Relaxed structures from a DFT study of these cases:
- Mg in place of one Ta atom 0.8 Å below the Si-terminated TaSi2(10-12) surface
- Mg in place of one Ta atom 1.2 Å below the Si-terminated TaSi2(10-12) surface
- Mg in place of one Ta atom 3.3 Å below the Si-terminated TaSi2(10-12) surface
- Mg in place of one Ta atom 4.2 Å below the Si-terminated TaSi2(10-12) surface

They can include metastable forms, forms that only their symmetry keeps from distorting, and reference structures, such as a clean host or a free molecule. Many lattices were held, and may come from another functional. Learned potentials proposed many of the starting structures, and made any amorphous part.

A slab (1 Mg, 52 Si and 23 Ta atoms), relaxed in rev-vdW-DF2 with the first 24 atoms held:
76
Lattice="9.6002 0 0 0 10.607 0 0 0 23.9" pbc="T T F"
Si 1.147 6.573 5.538
Si 5.947 6.573 5.538
Si 3.547 10.157 5.5
Si 8.347 10.157 5.5
Si 2.4 2.47 5.988
Si 7.2 2.47 5.988
Si 3.654 5.536 6.361
Si 8.454 5.536 6.361
Ta 1.2 9.047 6.38
Ta 6 9.047 6.38
Ta 0 1.433 6.81
Ta 4.8 1.433 6.81
Ta 1.2 4.425 7.24
Ta 6 4.425 7.24
Si 3.654 7.937 7.259
Si 8.454 7.937 7.259
Si 2.4 0.395 7.632
Si 7.2 0.395 7.632
Si 3.547 3.315 8.12
Si 8.347 3.315 8.12
Si 1.147 6.899 8.082
Si 5.947 6.899 8.082
Si 0 9.819 8.569
Si 4.8 9.819 8.569
Si 1.258 2.264 8.925
Si 6.057 2.264 8.917
Ta 3.589 5.797 8.978
Ta 8.396 5.792 8.995
Ta 2.395 8.763 9.418
Ta 7.192 8.775 9.409
Ta 3.598 1.16 9.823
Ta 8.397 1.154 9.821
Si 1.249 4.678 9.823
Si 6.051 4.667 9.826
Si 4.8 7.757 10.233
Si 0.007 7.763 10.265
Si 1.141 0.037 10.71
Si 5.928 0.044 10.707
Si 3.554 3.656 10.65
Si 8.337 3.655 10.681
Si 7.152 6.582 11.146
Si 2.375 6.611 11.159
Ta 1.209 2.546 11.541
Ta 6.012 2.535 11.517
Si 3.633 9.628 11.563
Si 8.429 9.628 11.559
Ta 4.802 5.549 11.965
Ta 0.001 5.559 11.95
Si 3.666 1.415 12.416
Si 8.475 1.44 12.415
Ta 5.977 8.512 12.471
Ta 1.127 8.52 12.568
Si 2.411 4.49 12.748
Si 7.235 4.454 12.869
Si 1.133 0.458 13.228
Si 5.943 0.412 13.277
Si 3.48 7.413 13.34
Si 8.228 7.376 13.316
Si 4.783 3.295 13.68
Si 9.58 3.409 13.736
Ta 3.584 9.911 14.123
Ta 8.354 9.916 14.102
Si 1.321 6.309 14.171
Si 5.966 6.326 14.223
Ta 2.398 2.336 14.465
Ta 7.202 2.294 14.479
Ta 3.611 5.207 14.904
Si 6.008 9.193 15.181
Si 1.238 9.749 15.323
Si 4.892 1.222 15.365
Si 0.027 1.339 15.375
Si 9.487 7.816 15.385
Mg 8.304 5.187 15.482
Si 4.211 7.67 15.675
Si 5.722 3.968 15.806
Si 1.24 4.266 15.752

A slab (1 Mg, 52 Si and 23 Ta atoms), relaxed in rev-vdW-DF2 with the first 24 atoms held:
76
Lattice="9.6002 0 0 0 10.607 0 0 0 23.9" pbc="T T F"
Si 1.147 6.573 5.538
Si 5.947 6.573 5.538
Si 3.547 10.157 5.5
Si 8.347 10.157 5.5
Si 2.4 2.47 5.988
Si 7.2 2.47 5.988
Si 3.654 5.536 6.361
Si 8.454 5.536 6.361
Ta 1.2 9.047 6.38
Ta 6 9.047 6.38
Ta 0 1.433 6.81
Ta 4.8 1.433 6.81
Ta 1.2 4.425 7.24
Ta 6 4.425 7.24
Si 3.654 7.937 7.259
Si 8.454 7.937 7.259
Si 2.4 0.395 7.632
Si 7.2 0.395 7.632
Si 3.547 3.315 8.12
Si 8.347 3.315 8.12
Si 1.147 6.899 8.082
Si 5.947 6.899 8.082
Si 0 9.819 8.569
Si 4.8 9.819 8.569
Si 1.255 2.265 8.93
Si 6.056 2.265 8.924
Ta 3.59 5.787 8.971
Ta 8.389 5.786 8.993
Ta 2.393 8.767 9.42
Ta 7.192 8.768 9.414
Ta 3.6 1.161 9.82
Ta 8.397 1.159 9.817
Si 1.239 4.67 9.827
Si 6.051 4.662 9.833
Si 4.799 7.748 10.217
Si 9.591 7.748 10.225
Si 5.936 0.05 10.716
Si 1.139 0.065 10.714
Si 3.548 3.657 10.672
Si 8.338 3.651 10.695
Si 2.392 6.581 11.144
Si 7.187 6.563 11.184
Ta 6.004 2.532 11.533
Si 8.451 9.639 11.548
Ta 1.199 2.545 11.552
Si 3.656 9.636 11.555
Ta 0.012 5.561 11.975
Ta 4.814 5.551 11.976
Si 3.642 1.419 12.417
Si 8.464 1.443 12.41
Ta 1.195 8.547 12.394
Ta 5.992 8.506 12.427
Si 2.383 4.519 12.761
Si 7.237 4.463 12.889
Si 5.935 0.363 13.334
Si 3.52 7.41 13.28
Si 8.37 7.43 13.319
Si 1.157 0.37 13.367
Si 4.761 3.294 13.694
Si 9.545 3.39 13.746
Ta 3.551 9.869 14.136
Ta 8.35 9.898 14.114
Si 1.23 6.48 14.239
Si 5.944 6.373 14.292
Ta 7.155 2.279 14.485
Ta 2.367 2.359 14.461
Ta 3.572 5.233 14.913
Si 1.171 8.904 15.04
Si 6.006 8.856 15.072
Si 4.798 1.278 15.327
Si 9.582 1.402 15.306
Mg 8.255 5.174 15.578
Si 1.21 4.348 15.705
Si 3.892 7.683 15.688
Si 5.703 4.029 15.791
Si 8.663 7.843 15.801

A slab (1 Mg, 52 Si and 23 Ta atoms), relaxed in rev-vdW-DF2 with the first 24 atoms held:
76
Lattice="9.6002 0 0 0 10.607 0 0 0 23.9" pbc="T T F"
Si 1.147 6.573 5.538
Si 5.947 6.573 5.538
Si 3.547 10.157 5.5
Si 8.347 10.157 5.5
Si 2.4 2.47 5.988
Si 7.2 2.47 5.988
Si 3.654 5.536 6.361
Si 8.454 5.536 6.361
Ta 1.2 9.047 6.38
Ta 6 9.047 6.38
Ta 0 1.433 6.81
Ta 4.8 1.433 6.81
Ta 1.2 4.425 7.24
Ta 6 4.425 7.24
Si 3.654 7.937 7.259
Si 8.454 7.937 7.259
Si 2.4 0.395 7.632
Si 7.2 0.395 7.632
Si 3.547 3.315 8.12
Si 8.347 3.315 8.12
Si 1.147 6.899 8.082
Si 5.947 6.899 8.082
Si 0 9.819 8.569
Si 4.8 9.819 8.569
Si 1.251 2.265 8.928
Si 6.051 2.26 8.925
Ta 3.589 5.788 8.98
Ta 8.389 5.79 8.971
Ta 2.388 8.774 9.41
Ta 7.193 8.766 9.409
Ta 3.598 1.163 9.827
Ta 8.398 1.158 9.827
Si 1.247 4.678 9.823
Si 6.044 4.677 9.826
Si 9.59 7.743 10.231
Si 4.794 7.753 10.221
Si 5.938 0.049 10.715
Si 1.118 0.051 10.7
Si 8.332 3.639 10.706
Si 3.545 3.65 10.689
Si 2.373 6.58 11.15
Si 7.188 6.563 11.165
Ta 5.984 2.537 11.514
Ta 1.169 2.545 11.553
Si 3.664 9.639 11.56
Si 8.454 9.643 11.561
Ta 0.01 5.541 11.965
Ta 4.798 5.566 11.958
Si 3.661 1.449 12.412
Ta 1.19 8.525 12.426
Ta 5.986 8.53 12.406
Si 8.324 1.459 12.493
Si 2.402 4.493 12.788
Si 7.168 4.521 12.797
Si 1.154 0.395 13.242
Si 6.04 0.424 13.342
Si 3.52 7.418 13.284
Si 8.338 7.396 13.313
Si 4.886 3.221 13.834
Si 0.016 3.286 13.787
Ta 3.573 9.896 14.136
Ta 8.395 9.878 14.143
Si 6.003 6.439 14.222
Si 1.209 6.381 14.267
Ta 2.428 2.301 14.473
Ta 3.652 5.228 14.907
Ta 8.412 5.246 14.938
Si 6.011 8.963 15.047
Si 1.226 9.006 15.099
Mg 7.427 2.146 15.257
Si 4.829 1.206 15.417
Si 0.483 0.854 15.504
Si 1.21 4.341 15.73
Si 8.909 7.643 15.717
Si 3.978 7.679 15.679
Si 6.01 4.609 15.817

A slab (1 Mg, 52 Si and 23 Ta atoms), relaxed in rev-vdW-DF2 with the first 24 atoms held:
76
Lattice="9.6002 0 0 0 10.607 0 0 0 23.9" pbc="T T F"
Si 1.147 6.573 5.538
Si 5.947 6.573 5.538
Si 3.547 10.157 5.5
Si 8.347 10.157 5.5
Si 2.4 2.47 5.988
Si 7.2 2.47 5.988
Si 3.654 5.536 6.361
Si 8.454 5.536 6.361
Ta 1.2 9.047 6.38
Ta 6 9.047 6.38
Ta 0 1.433 6.81
Ta 4.8 1.433 6.81
Ta 1.2 4.425 7.24
Ta 6 4.425 7.24
Si 3.654 7.937 7.259
Si 8.454 7.937 7.259
Si 2.4 0.395 7.632
Si 7.2 0.395 7.632
Si 3.547 3.315 8.12
Si 8.347 3.315 8.12
Si 1.147 6.899 8.082
Si 5.947 6.899 8.082
Si 0 9.819 8.569
Si 4.8 9.819 8.569
Si 1.257 2.27 8.933
Si 6.052 2.264 8.933
Ta 3.577 5.778 8.959
Ta 8.391 5.785 8.974
Ta 2.399 8.765 9.427
Ta 7.194 8.77 9.41
Ta 3.609 1.166 9.835
Ta 8.404 1.171 9.83
Si 1.233 4.68 9.829
Si 6.048 4.673 9.825
Si 4.821 7.694 10.242
Si 9.576 7.757 10.225
Si 1.128 0.062 10.72
Si 5.946 0.063 10.689
Si 3.541 3.662 10.684
Si 8.352 3.662 10.687
Si 2.386 6.574 11.146
Si 7.148 6.613 11.11
Ta 6.009 2.545 11.558
Ta 1.202 2.555 11.552
Si 3.61 9.666 11.558
Si 8.47 9.668 11.559
Ta 4.79 5.549 11.968
Ta 9.575 5.583 11.983
Si 8.473 1.45 12.441
Si 3.654 1.451 12.441
Ta 1.176 8.528 12.413
Mg 5.924 8.495 12.601
Si 2.369 4.52 12.797
Si 7.188 4.513 12.792
Si 1.149 0.387 13.325
Si 5.963 0.442 13.313
Si 3.395 7.374 13.343
Si 8.326 7.431 13.347
Si 0.009 3.281 13.813
Si 4.807 3.319 13.789
Ta 3.54 9.923 14.118
Ta 8.364 9.911 14.153
Si 6.018 6.291 14.31
Si 1.179 6.444 14.293
Ta 2.405 2.302 14.507
Ta 7.204 2.339 14.502
Ta 3.6 5.255 14.938
Ta 8.408 5.252 14.926
Si 1.209 9.015 15.09
Si 5.967 9.478 15.28
Si 0.073 1.268 15.369
Si 4.881 1.277 15.399
Si 4.325 7.717 15.588
Si 1.192 4.362 15.706
Si 8.862 7.686 15.725
Si 5.964 4.305 15.758

A slab (1 Mg, 52 Si and 23 Ta atoms), relaxed in rev-vdW-DF2 with the first 24 atoms held:
76
Lattice="9.6002 0 0 0 10.607 0 0 0 23.9" pbc="T T F"
Si 1.147 6.573 5.538
Si 5.947 6.573 5.538
Si 3.547 10.157 5.5
Si 8.347 10.157 5.5
Si 2.4 2.47 5.988
Si 7.2 2.47 5.988
Si 3.654 5.536 6.361
Si 8.454 5.536 6.361
Ta 1.2 9.047 6.38
Ta 6 9.047 6.38
Ta 0 1.433 6.81
Ta 4.8 1.433 6.81
Ta 1.2 4.425 7.24
Ta 6 4.425 7.24
Si 3.654 7.937 7.259
Si 8.454 7.937 7.259
Si 2.4 0.395 7.632
Si 7.2 0.395 7.632
Si 3.547 3.315 8.12
Si 8.347 3.315 8.12
Si 1.147 6.899 8.082
Si 5.947 6.899 8.082
Si 0 9.819 8.569
Si 4.8 9.819 8.569
Si 1.255 2.268 8.934
Si 6.049 2.258 8.938
Ta 3.577 5.773 8.956
Ta 8.392 5.782 8.973
Ta 2.397 8.768 9.428
Ta 7.194 8.774 9.407
Ta 3.601 1.166 9.837
Ta 8.402 1.167 9.829
Si 1.237 4.672 9.826
Si 6.041 4.661 9.828
Si 4.802 7.691 10.21
Si 9.577 7.757 10.223
Si 1.133 0.067 10.725
Si 5.938 0.07 10.699
Si 3.545 3.664 10.694
Si 8.343 3.654 10.693
Si 2.386 6.57 11.148
Si 7.164 6.589 11.11
Ta 6.007 2.533 11.568
Ta 1.2 2.554 11.55
Si 3.612 9.679 11.565
Si 8.485 9.674 11.553
Ta 4.796 5.565 11.972
Ta 9.584 5.568 11.971
Si 3.649 1.449 12.442
Si 8.457 1.451 12.44
Ta 1.185 8.527 12.411
Mg 5.958 8.503 12.431
Si 2.372 4.524 12.797
Si 7.168 4.522 12.796
Si 1.163 0.37 13.341
Si 3.443 7.382 13.32
Si 8.375 7.419 13.319
Si 5.959 0.372 13.434
Si 4.793 3.307 13.8
Si 9.595 3.291 13.802
Ta 8.357 9.889 14.142
Ta 3.546 9.9 14.152
Si 1.176 6.447 14.302
Si 5.966 6.41 14.366
Ta 2.387 2.317 14.499
Ta 7.187 2.345 14.498
Ta 3.581 5.258 14.944
Ta 8.393 5.267 14.912
Si 6.005 8.893 15.037
Si 1.206 8.944 15.086
Si 0.037 1.269 15.335
Si 4.827 1.356 15.371
Si 5.952 4.343 15.734
Si 1.163 4.372 15.704
Si 3.9 7.715 15.686
Si 8.79 7.69 15.721

A slab (1 Mg, 52 Si and 23 Ta atoms), relaxed in rev-vdW-DF2 with the first 24 atoms held:
76
Lattice="9.6002 0 0 0 10.607 0 0 0 23.9" pbc="T T F"
Si 1.147 6.573 5.538
Si 5.947 6.573 5.538
Si 3.547 10.157 5.5
Si 8.347 10.157 5.5
Si 2.4 2.47 5.988
Si 7.2 2.47 5.988
Si 3.654 5.536 6.361
Si 8.454 5.536 6.361
Ta 1.2 9.047 6.38
Ta 6 9.047 6.38
Ta 0 1.433 6.81
Ta 4.8 1.433 6.81
Ta 1.2 4.425 7.24
Ta 6 4.425 7.24
Si 3.654 7.937 7.259
Si 8.454 7.937 7.259
Si 2.4 0.395 7.632
Si 7.2 0.395 7.632
Si 3.547 3.315 8.12
Si 8.347 3.315 8.12
Si 1.147 6.899 8.082
Si 5.947 6.899 8.082
Si 0 9.819 8.569
Si 4.8 9.819 8.569
Si 6.027 2.227 8.938
Si 1.254 2.266 8.939
Ta 3.582 5.796 8.977
Ta 8.382 5.779 8.983
Ta 2.388 8.766 9.412
Ta 7.196 8.759 9.401
Ta 8.407 1.149 9.826
Ta 3.614 1.177 9.847
Si 1.239 4.675 9.832
Si 6.038 4.7 9.832
Si 4.8 7.753 10.213
Si 9.586 7.756 10.216
Si 1.137 0.062 10.728
Si 5.971 0.053 10.668
Si 3.5 3.692 10.68
Si 8.361 3.661 10.688
Si 2.376 6.582 11.157
Si 7.18 6.59 11.155
Si 3.646 9.644 11.543
Mg 6.003 2.52 11.608
Ta 1.187 2.563 11.566
Si 8.444 9.656 11.555
Ta 4.805 5.59 11.986
Ta 9.595 5.573 11.989
Si 3.56 1.425 12.421
Ta 1.175 8.522 12.405
Ta 5.977 8.552 12.404
Si 8.498 1.428 12.47
Si 2.39 4.536 12.81
Si 7.171 4.537 12.849
Si 3.52 7.428 13.283
Si 8.318 7.428 13.289
Si 1.168 0.365 13.365
Si 6.019 0.317 13.475
Si 0 3.33 13.806
Si 4.818 3.393 13.85
Ta 3.573 9.899 14.106
Ta 8.393 9.878 14.152
Si 1.186 6.455 14.312
Si 5.992 6.459 14.314
Ta 7.201 2.344 14.514
Ta 2.41 2.354 14.486
Ta 3.595 5.31 14.963
Ta 8.404 5.29 14.965
Si 1.224 8.901 15.047
Si 6.026 8.888 15.067
Si 0.029 1.341 15.34
Si 4.814 1.355 15.319
Si 1.187 4.378 15.728
Si 3.869 7.745 15.686
Si 8.689 7.716 15.695
Si 5.98 4.42 15.768
